Relaxed surfaces of AlB2N3 (P-62m)

Miller indices refer to the conventional cell with roughly a = 4.6 Å, c = 3.5 Å. A slab's termination, or an adsorbate's site, needn't be the most stable one. Unless it was free, the lattice is the bulk crystal's, which may come from another functional.

A (0001) slab (4 Al, 8 B and 12 N atoms), relaxed in r2SCAN+rVV10:
24
Lattice="4.6549 0 0 -2.3274 4.0312 0 0 0 25.0999" pbc="T T F"
Al 0 0 6.903
N 1.771 0 6.917
B 2.327 1.344 6.924
N -0.886 1.534 6.917
N 1.442 2.497 6.917
B 0 2.687 6.924
Al 0 0 10.677
N 1.771 0 10.679
B 2.327 1.344 10.679
N -0.886 1.534 10.679
N 1.442 2.497 10.679
B 0 2.687 10.679
Al 0 0 14.422
N 1.771 0 14.421
B 2.327 1.344 14.421
N -0.886 1.534 14.421
N 1.442 2.497 14.421
B 0 2.687 14.421
Al 0 0 18.197
N 1.771 0 18.182
B 2.327 1.344 18.176
N -0.886 1.534 18.182
N 1.442 2.497 18.182
B 0 2.687 18.176

A (0001) slab (6 Al, 12 B and 18 N atoms), relaxed in r2SCAN+rVV10 with the first 12 atoms held:
36
Lattice="4.6549 0 0 -2.3274 4.0312 0 0 0 32.5531" pbc="T T F"
Al 0 0 14.413
N 1.772 0 14.413
B 2.327 1.344 14.413
N -0.886 1.535 14.413
N 1.441 2.496 14.413
B 0 2.687 14.413
Al 0 0 18.14
N 1.772 0 18.14
B 2.327 1.344 18.14
N -0.886 1.535 18.14
N 1.441 2.496 18.14
B 0 2.687 18.14
Al 0 0 6.903
N 1.771 0 6.917
B 2.327 1.344 6.924
N -0.886 1.534 6.917
N 1.442 2.497 6.917
B 0 2.687 6.924
Al 0 0 10.677
N 1.771 0 10.679
B 2.327 1.344 10.679
N -0.886 1.534 10.679
N 1.442 2.497 10.679
B 0 2.687 10.679
Al 0 0 21.876
N 1.771 0 21.875
B 2.327 1.344 21.874
N -0.886 1.534 21.875
N 1.442 2.497 21.875
B 0 2.687 21.874
N 1.771 0 25.636
B 2.327 1.344 25.629
N -0.886 1.534 25.636
N 1.442 2.497 25.636
B 0 2.687 25.629
Al 0 0 25.65
